Relaxed surfaces of Ta4BTe8 (Pbam)

Miller indices refer to the conventional cell with roughly a = 12.0 Å, b = 17.0 Å, c = 3.6 Å. A slab's termination, or an adsorbate's site, needn't be the most stable one. Unless it was free, the lattice is the bulk crystal's, which may come from another functional.

A (110) slab with H added as an adsorbate (B4HTa16Te32), relaxed in r2SCAN with the first 40 atoms held:
53
Lattice="7.2611 0 0 0 20.6117 0 0 0 25.2574" pbc="T T F"
Te 0.472 13.543 6.182
Te 3.192 13.543 6.182
Te 0.019 4.027 7.817
Te 3.645 4.027 7.817
Te 5.462 11.389 8.46
Te 1.832 0.929 8.576
Te 5.462 0.939 8.569
Te 1.832 11.292 8.557
Te 5.462 15.404 8.684
Te 1.832 15.494 8.802
Ta 0.053 13.367 9.122
Ta 3.611 13.367 9.122
Te 3.687 18.709 9.634
Te 7.238 18.709 9.634
Ta 1.832 3.389 9.92
Ta 5.462 3.388 9.92
Te 1.832 6.175 10.191
Te 5.462 6.168 10.183
Ta 0.014 0.83 10.706
Ta 3.65 0.83 10.706
Te 0.006 9.579 10.905
Te 3.658 9.579 10.905
B 0.016 2.961 11.348
B 3.647 2.961 11.348
Ta 1.832 11.8 11.29
Ta 5.462 11.823 11.297
B 0.021 13.266 11.348
B 3.642 13.266 11.348
Ta 1.832 14.733 11.407
Ta 5.462 14.71 11.4
Te 0.006 16.954 11.792
Te 3.658 16.954 11.792
Ta 0.014 5.091 11.991
Ta 3.65 5.091 11.991
Te 1.832 20.358 12.506
Te 5.462 20.365 12.514
Ta 1.832 2.532 12.777
Ta 5.462 2.533 12.777
Te 3.687 7.824 13.063
Te 7.238 7.824 13.063
Ta 0.053 13.165 13.576
Ta 3.611 13.166 13.576
Te 1.832 11.04 13.897
Te 5.462 11.13 14.014
Te 1.845 4.981 14.117
Te 5.448 4.974 14.124
Te 1.832 15.24 14.139
Te 5.462 15.144 14.236
Te 0.017 1.731 14.89
Te 3.646 1.887 14.872
H 0.019 3.101 15.855
Te 0.47 12.995 16.52
Te 3.193 12.994 16.519

A (110) slab with CH3 added as an adsorbate (B4CH3Ta16Te32), relaxed in r2SCAN with the first 40 atoms held:
56
Lattice="7.2611 0 0 0 20.6117 0 0 0 25.2574" pbc="T T F"
Te 0.472 13.543 6.182
Te 3.192 13.543 6.182
Te 0.019 4.027 7.817
Te 3.645 4.027 7.817
Te 5.462 11.389 8.46
Te 1.832 0.929 8.576
Te 5.462 0.939 8.569
Te 1.832 11.292 8.557
Te 5.462 15.404 8.684
Te 1.832 15.494 8.802
Ta 0.053 13.367 9.122
Ta 3.611 13.367 9.122
Te 3.687 18.709 9.634
Te 7.238 18.709 9.634
Ta 1.832 3.389 9.92
Ta 5.462 3.388 9.92
Te 1.832 6.175 10.191
Te 5.462 6.168 10.183
Ta 0.014 0.83 10.706
Ta 3.65 0.83 10.706
Te 0.006 9.579 10.905
Te 3.658 9.579 10.905
B 0.016 2.961 11.348
B 3.647 2.961 11.348
Ta 1.832 11.8 11.29
Ta 5.462 11.823 11.297
B 0.021 13.266 11.348
B 3.642 13.266 11.348
Ta 1.832 14.733 11.407
Ta 5.462 14.71 11.4
Te 0.006 16.954 11.792
Te 3.658 16.954 11.792
Ta 0.014 5.091 11.991
Ta 3.65 5.091 11.991
Te 1.832 20.358 12.506
Te 5.462 20.365 12.514
Ta 1.832 2.532 12.777
Ta 5.462 2.533 12.777
Te 3.687 7.824 13.063
Te 7.238 7.824 13.063
Ta 0.053 13.165 13.576
Ta 3.611 13.165 13.576
Te 1.832 11.04 13.897
Te 5.462 11.13 14.014
Te 1.849 5 14.115
Te 5.444 4.992 14.122
Te 1.832 15.239 14.139
Te 5.462 15.143 14.236
H 0.004 19.955 14.794
Te 3.647 1.883 14.881
Te 0.019 2.091 14.997
C 0.024 0.029 15.634
H 0.93 20.506 16.219
H 6.401 20.513 16.255
Te 0.47 12.995 16.521
Te 3.194 12.994 16.521
